Relaxed crystal structures

LiCu2BP2O8(OH)2 (C2/c), relaxed in r2SCAN:
{"group": "C2/c", "cell": {"a": 15.191, "b": 4.764, "c": 9.623, "beta": 91.19}, "sites": [["Li", "4c", 0.25, 0.25, 0], ["Cu", "8f", 0.1489, 0.2067, 0.7303], ["H", "8f", 0.0719, 0.1422, 0.0799], ["B", "4e", 0, 0.2217, 0.25], ["P", "8f", 0.1433, 0.3213, 0.4127], ["O", "8f", 0.0527, 0.4029, 0.3425], ["O", "8f", 0.0542, 0.0405, 0.162], ["O", "8f", 0.1463, 0.4303, 0.5618], ["O", "8f", 0.1561, 0.0023, 0.4065], ["O", "8f", 0.2136, 0.4869, 0.3322]]}

La2CuMnAsO2Te (P4/nmm), relaxed in r2SCAN:
{"group": "P4/nmm", "origin": 2, "cell": {"a": 4.147, "c": 18.473}, "sites": [["Mn", "2a", 0.75, 0.25, 0], ["Cu", "2b", 0.75, 0.25, 0.5], ["As", "2c", 0.25, 0.25, 0.0805], ["Te", "2c", 0.25, 0.25, 0.5888], ["La", "2c", 0.25, 0.25, 0.8204], ["La", "2c", 0.25, 0.25, 0.3088], ["O", "4f", 0.75, 0.25, 0.2441]]}

La2CuMnPO2Te (P4/nmm), relaxed in r2SCAN:
{"group": "P4/nmm", "origin": 2, "cell": {"a": 4.114, "c": 18.296}, "sites": [["Mn", "2a", 0.75, 0.25, 0], ["Cu", "2b", 0.75, 0.25, 0.5], ["P", "2c", 0.25, 0.25, 0.0735], ["Te", "2c", 0.25, 0.25, 0.5905], ["La", "2c", 0.25, 0.25, 0.8266], ["La", "2c", 0.25, 0.25, 0.3054], ["O", "4f", 0.75, 0.25, 0.2393]]}

La4CuMn3P3O4Te (P4/nmm), relaxed in r2SCAN:
{"group": "P4/nmm", "origin": 2, "cell": {"a": 4.084, "c": 36.062}, "sites": [["Mn", "2a", 0.75, 0.25, 0], ["Mn", "4f", 0.75, 0.25, 0.2443], ["Cu", "2b", 0.75, 0.25, 0.5], ["P", "2c", 0.25, 0.25, 0.0376], ["P", "2c", 0.25, 0.25, 0.2819], ["P", "2c", 0.25, 0.25, 0.7933], ["Te", "2c", 0.25, 0.25, 0.5463], ["La", "2c", 0.25, 0.25, 0.1559], ["La", "2c", 0.25, 0.25, 0.4005], ["La", "2c", 0.25, 0.25, 0.6673], ["La", "2c", 0.25, 0.25, 0.9116], ["O", "4f", 0.75, 0.25, 0.1222], ["O", "4f", 0.75, 0.25, 0.3666]]}

LaThMnCuP2O2 (P4/nmm), relaxed in r2SCAN:
{"group": "P4/nmm", "origin": 2, "cell": {"a": 3.958, "c": 17.181}, "sites": [["Mn", "2a", 0.75, 0.25, 0], ["Cu", "2b", 0.75, 0.25, 0.5], ["P", "2c", 0.25, 0.25, 0.0817], ["P", "2c", 0.25, 0.25, 0.5793], ["La", "2c", 0.25, 0.25, 0.813], ["Th", "2c", 0.25, 0.25, 0.34], ["O", "4f", 0.75, 0.25, 0.2623]]}

Nd4CuMn3P3O4Te (P4/nmm), relaxed in r2SCAN:
{"group": "P4/nmm", "origin": 2, "cell": {"a": 4.031, "c": 35.637}, "sites": [["Mn", "2a", 0.75, 0.25, 0], ["Mn", "4f", 0.75, 0.25, 0.2435], ["Cu", "2b", 0.75, 0.25, 0.5], ["P", "2c", 0.25, 0.25, 0.0385], ["P", "2c", 0.25, 0.25, 0.282], ["P", "2c", 0.25, 0.25, 0.795], ["Te", "2c", 0.25, 0.25, 0.548], ["Nd", "2c", 0.25, 0.25, 0.1549], ["Nd", "2c", 0.25, 0.25, 0.3987], ["Nd", "2c", 0.25, 0.25, 0.6679], ["Nd", "2c", 0.25, 0.25, 0.9114], ["O", "4f", 0.75, 0.25, 0.1218], ["O", "4f", 0.75, 0.25, 0.3654]]}

Li3Mn4CuP4 (P-42m), relaxed in r2SCAN:
{"group": "P-42m", "cell": {"a": 5.71, "c": 5.776}, "sites": [["Cu", "1a", 0, 0, 0], ["Li", "1d", 0.5, 0.5, 0], ["Li", "2e", 0.5, 0, 0], ["Mn", "1b", 0.5, 0.5, 0.5], ["Mn", "1c", 0, 0, 0.5], ["Mn", "2f", 0.5, 0, 0.5], ["P", "4n", 0.2445, 0.2445, 0.2601]]}

La4CuMn3P3O4Te (P4/nmm), relaxed in r2SCAN:
{"group": "P4/nmm", "origin": 2, "cell": {"a": 4.069, "c": 36.47}, "sites": [["Cu", "2a", 0.75, 0.25, 0], ["Mn", "4f", 0.75, 0.25, 0.0752], ["Mn", "2b", 0.75, 0.25, 0.5], ["P", "2c", 0.25, 0.25, 0.0369], ["P", "2c", 0.25, 0.25, 0.8876], ["P", "2c", 0.25, 0.25, 0.5374], ["Te", "2c", 0.25, 0.25, 0.2876], ["La", "2c", 0.25, 0.25, 0.1628], ["La", "2c", 0.25, 0.25, 0.77], ["La", "2c", 0.25, 0.25, 0.6548], ["La", "2c", 0.25, 0.25, 0.4124], ["O", "4f", 0.75, 0.25, 0.1964], ["O", "4f", 0.75, 0.25, 0.3788]]}

La4CuMn3P3O4Te (Pmm2), relaxed in r2SCAN:
{"group": "Pmm2", "cell": {"a": 4.08, "b": 4.069, "c": 18.258}, "sites": [["P", "1a", 0, 0, 0], ["Cu", "1c", 0.5, 0, 0.0847], ["Mn", "1b", 0, 0.5, 0.0797], ["Mn", "1c", 0.5, 0, 0.9256], ["Mn", "1b", 0, 0.5, 0.9221], ["P", "1d", 0.5, 0.5, 0.1507], ["P", "1d", 0.5, 0.5, 0.8508], ["La", "1a", 0, 0, 0.2492], ["La", "1a", 0, 0, 0.7472], ["O", "1b", 0, 0.5, 0.3179], ["O", "1c", 0.5, 0, 0.3169], ["O", "1b", 0, 0.5, 0.6813], ["O", "1c", 0.5, 0, 0.6816], ["La", "1d", 0.5, 0.5, 0.383], ["La", "1d", 0.5, 0.5, 0.6133], ["Te", "1a", 0, 0, 0.5006]]}

Li3Mn4CuP4 (P4/nmm), relaxed in r2SCAN:
{"group": "P4/nmm", "origin": 2, "cell": {"a": 4.045, "c": 23.273}, "sites": [["Cu", "2a", 0.75, 0.25, 0], ["Li", "2b", 0.75, 0.25, 0.5], ["Li", "4f", 0.75, 0.25, 0.2454], ["Mn", "4f", 0.75, 0.25, 0.1184], ["Mn", "4f", 0.75, 0.25, 0.3726], ["P", "2c", 0.25, 0.25, 0.058], ["P", "2c", 0.25, 0.25, 0.8228], ["P", "2c", 0.25, 0.25, 0.3134], ["P", "2c", 0.25, 0.25, 0.5681]]}

Li3Mn4CuP4 (Pccm), relaxed in r2SCAN:
{"group": "Pccm", "cell": {"a": 11.445, "b": 5.795, "c": 5.701}, "sites": [["Cu", "2e", 0, 0, 0.25], ["Li", "2f", 0.5, 0, 0.25], ["Li", "4i", 0.2465, 0, 0.25], ["Mn", "2g", 0, 0.5, 0.25], ["Mn", "2h", 0.5, 0.5, 0.25], ["Mn", "4j", 0.2466, 0.5, 0.25], ["P", "4q", 0.1183, 0.2554, 0], ["P", "4q", 0.3732, 0.7333, 0]]}
